Relaxed structures from a DFT study of N on O's site next to a vacancy of O in Cu2O (Pn-3m)

They can include metastable forms, forms that only their symmetry keeps from distorting, and reference structures, such as a clean host or a free molecule. Many lattices were held, and may come from another functional. Learned potentials proposed many of the starting structures, and made any amorphous part.

A supercell with the defect (80 Cu, 1 N and 38 O atoms, charge -1), relaxed in r2SCAN:
119
Lattice="-8.494 4.247 8.494 8.494 -8.494 4.247 8.494 4.247 8.494" pbc="T T T"
Cu 2.125 0.027 2.108
O 3.187 -1.037 3.191
Cu 4.243 -4.244 4.248
Cu 2.117 -2.106 4.243
Cu -2.11 2.109 4.244
Cu 6.4 -6.394 4.263
Cu -0.092 -0.086 4.267
Cu 4.274 0.029 4.251
O 1.03 1.03 5.234
O 5.316 -3.189 5.317
O -3.184 1.055 5.311
O 5.38 1.084 5.299
Cu 8.515 -6.374 6.347
Cu 2.107 0.009 6.331
Cu 0.01 2.112 6.328
Cu 6.382 -4.258 6.378
Cu 4.243 -2.116 6.369
Cu 8.513 -2.127 6.39
Cu -2.135 -0.029 6.367
Cu 6.408 0.004 6.379
Cu -4.256 2.111 6.378
Cu 4.278 2.135 6.357
O 7.454 -5.318 7.437
O 3.164 -1.049 7.42
O -5.323 3.183 7.434
O -1.042 3.172 7.419
O 3.19 3.192 7.425
O 7.425 3.173 7.432
O 7.447 -1.07 7.464
O -1.045 -1.042 7.451
Cu 10.627 -6.36 8.445
Cu 10.701 -2.126 8.416
Cu 4.233 -4.244 8.505
Cu 8.526 -4.235 8.492
Cu 2.11 -2.127 8.486
Cu 6.362 -2.129 8.519
Cu 0.034 -0.001 8.521
Cu 4.232 0.003 8.496
Cu 8.493 0.02 8.529
Cu -2.125 2.115 8.484
Cu 2.14 2.12 8.497
Cu 6.363 2.116 8.508
Cu 4.268 4.233 8.505
O 1.037 -3.214 9.523
O 9.596 -3.128 9.522
O -3.219 1.053 9.532
O 5.272 -3.17 9.59
O 1.112 1.042 9.592
O 5.299 1.052 9.577
O 9.507 1.125 9.609
Cu 2.11 -4.254 10.604
Cu 6.37 -4.252 10.614
Cu 10.631 -4.224 10.597
Cu 0 -2.133 10.606
Cu 8.518 -2.103 10.6
Cu 12.731 -2.117 10.604
Cu -2.139 0.005 10.604
Cu 10.598 0.032 10.623
Cu -4.268 2.128 10.609
Cu 0.023 2.12 10.624
Cu -2.118 4.261 10.628
Cu 2.098 4.273 10.617
Cu 4.27 -2.057 10.685
Cu 2.209 0.028 10.691
Cu 6.343 0.004 10.672
Cu 4.248 2.112 10.656
Cu 8.39 2.102 10.725
Cu 6.338 4.15 10.713
O -1.068 -1.061 11.666
O 7.439 -1.076 11.683
O 11.667 -1.052 11.67
O -1.047 3.191 11.68
O 3.167 3.205 11.669
O 3.33 -0.926 11.8
O 7.252 3.021 11.86
Cu 0.006 -4.241 12.716
Cu 4.235 -4.24 12.741
Cu 8.496 -4.241 12.74
Cu 2.196 -2.052 12.746
Cu 10.601 -2.112 12.744
Cu 0.011 -0.008 12.734
Cu -2.118 2.129 12.743
Cu 2.131 6.36 12.746
Cu 6.349 -2.094 12.762
Cu 8.456 0.011 12.768
Cu 2.165 2.109 12.762
Cu 4.252 4.221 12.756
Cu 0.015 4.252 12.757
Cu 4.41 0.159 13.005
Cu 6.138 1.887 12.987
O 1.086 -3.164 13.739
O 5.305 -3.187 13.805
O 13.858 -3.235 13.833
O 9.515 -3.145 13.825
O 1.068 1.062 13.8
O 9.552 1.068 13.804
O 1.098 5.286 13.837
Cu 6.117 0.167 14.714
Cu 4.41 1.864 14.716
Cu 8.428 -2.042 14.843
Cu 2.205 4.192 14.843
Cu 12.77 -2.151 14.863
Cu 4.253 -2.064 14.861
Cu 2.194 0.008 14.854
Cu 10.616 -0.009 14.862
Cu 8.463 2.116 14.857
Cu 0.01 6.353 14.876
O 7.313 -0.921 15.794
O 3.333 3.08 15.789
N 3.196 -1.052 15.923
O 11.691 -1.078 15.914
Cu 6.37 -2.049 16.928
Cu 4.258 0.012 16.926
Cu 8.432 0.028 16.913
Cu 6.352 2.115 16.946
Cu 4.276 4.199 16.915
Cu 2.096 6.397 17.016
O 5.313 1.071 18.045
Cu 6.369 -0.008 19.099
